Relaxed point defects in Hg2ZnSe3 (Cc)

Each is one defect in a periodic cell, named by the atoms that it adds and removes. Nearby atoms may have rearranged, and its site needn't be the most stable one. Unless it was free, the lattice is the bulk crystal's, which may come from another functional.

Zn in place of one Se atom (Hg16Se23Zn9, charge -1, atomic moments summing to 0.6 μB), loosely relaxed in r2SCAN+rVV10:
48
Lattice="-6.0222 6.3553 6.8754 -6.0222 -6.3553 6.8754 8.5578 6.3553 6.8797" pbc="T T T"
Se 0.073 1.064 2.594
Hg -1.329 3.184 3.525
Hg -1.132 -1.08 3.595
Zn -0.813 4.392 5.764
Se 2.656 5.181 5.947
Se -4.618 0.803 5.961
Se -4.834 5.134 6.13
Se -4.751 -3.05 6.178
Se -1.232 -0.841 6.232
Hg -1.48 1.808 6.164
Zn -5.978 -1.03 6.829
Hg -5.973 2.755 6.948
Zn 4.886 5.258 6.944
Hg 1.051 3.207 7.063
Zn -2.777 5.646 7.168
Se -2.2 1.13 9.205
Se -6.055 -0.978 9.295
Se -2.508 -3.425 9.423
Se 4.887 5.45 9.381
Se -2.515 5.402 9.514
Se -6.175 2.952 9.618
Se 1.328 7.426 9.602
Se 1.25 2.94 9.693
Hg -3.435 -1.023 10.015
Zn -7.281 0.876 10.298
Zn -0.066 0.966 10.347
Hg -3.574 2.985 10.332
Hg 0.069 5.214 10.286
Hg 3.851 3.274 10.43
Zn 3.627 7.295 10.44
Zn -3.694 7.418 10.43
Se -7.126 0.534 12.807
Se -0.03 0.846 12.804
Se -3.689 7.325 12.881
Se -3.727 3.359 12.971
Se 0.212 5.273 12.984
Se 0.077 9.657 13.007
Hg -7.874 3.011 13.464
Hg 2.511 1.121 13.61
Hg -1.135 3.11 13.661
Hg -1.16 7.419 13.701
Hg -4.435 0.965 13.846
Zn -4.915 5.367 13.761
Se -1.288 2.924 16.346
Se -4.84 5.42 16.253
Se -1.029 7.385 16.423
Hg -6.098 3.282 17.199
Hg -2.31 5.211 17.16

Zn in place of one Se atom (Hg16Se23Zn9, charge -3, atomic moments summing to 0.7 μB), relaxed in r2SCAN+rVV10:
48
Lattice="-6.0222 6.3553 6.8754 -6.0222 -6.3553 6.8754 8.5578 6.3553 6.8797" pbc="T T T"
Zn 0.71 0.833 2.297
Hg -1.26 2.436 2.92
Hg -0.982 -0.427 3.717
Se -4.753 -2.762 5.838
Se -1.331 3.347 5.785
Se -4.913 1.033 5.901
Se 2.565 5.254 6.032
Se -1.11 -1.171 6.376
Se -4.794 5.521 6.439
Hg 1.118 3.1 6.707
Hg -2.336 1.146 6.798
Zn -5.953 -0.918 6.939
Zn -2.399 5.234 6.912
Zn 4.856 5.408 6.871
Hg -5.95 3.195 7.057
Se 4.912 5.581 9.294
Se -6.158 -1.109 9.354
Se 1.382 2.83 9.39
Se -2.07 5.158 9.367
Se -2.342 1.051 9.496
Se -2.397 -3.463 9.633
Se 1.274 7.414 9.578
Se -6.273 3.163 9.687
Hg 4.025 3.267 10.047
Hg -3.674 -1.162 10.187
Zn -0.029 1.015 10.244
Hg -3.719 3.238 10.225
Zn -7.085 0.952 10.254
Zn -3.298 7.025 10.304
Zn 3.597 7.393 10.27
Hg 0.423 5.028 10.393
Se -0.075 0.982 12.688
Se -7.254 0.814 12.768
Se -3.579 7.212 12.771
Se -3.726 3.336 12.946
Se 0.249 5.258 13.024
Se 0.043 9.756 12.997
Hg -1.101 7.471 13.71
Hg -4.78 1.027 13.783
Hg -8.448 2.923 13.841
Hg -1.231 3.15 13.807
Zn -4.788 5.35 13.832
Hg 2.237 1.763 13.935
Se -4.672 5.523 16.286
Se -0.904 7.314 16.404
Se -1.383 3.125 16.457
Hg -5.929 3.401 17.168
Hg -2.274 5.352 17.607
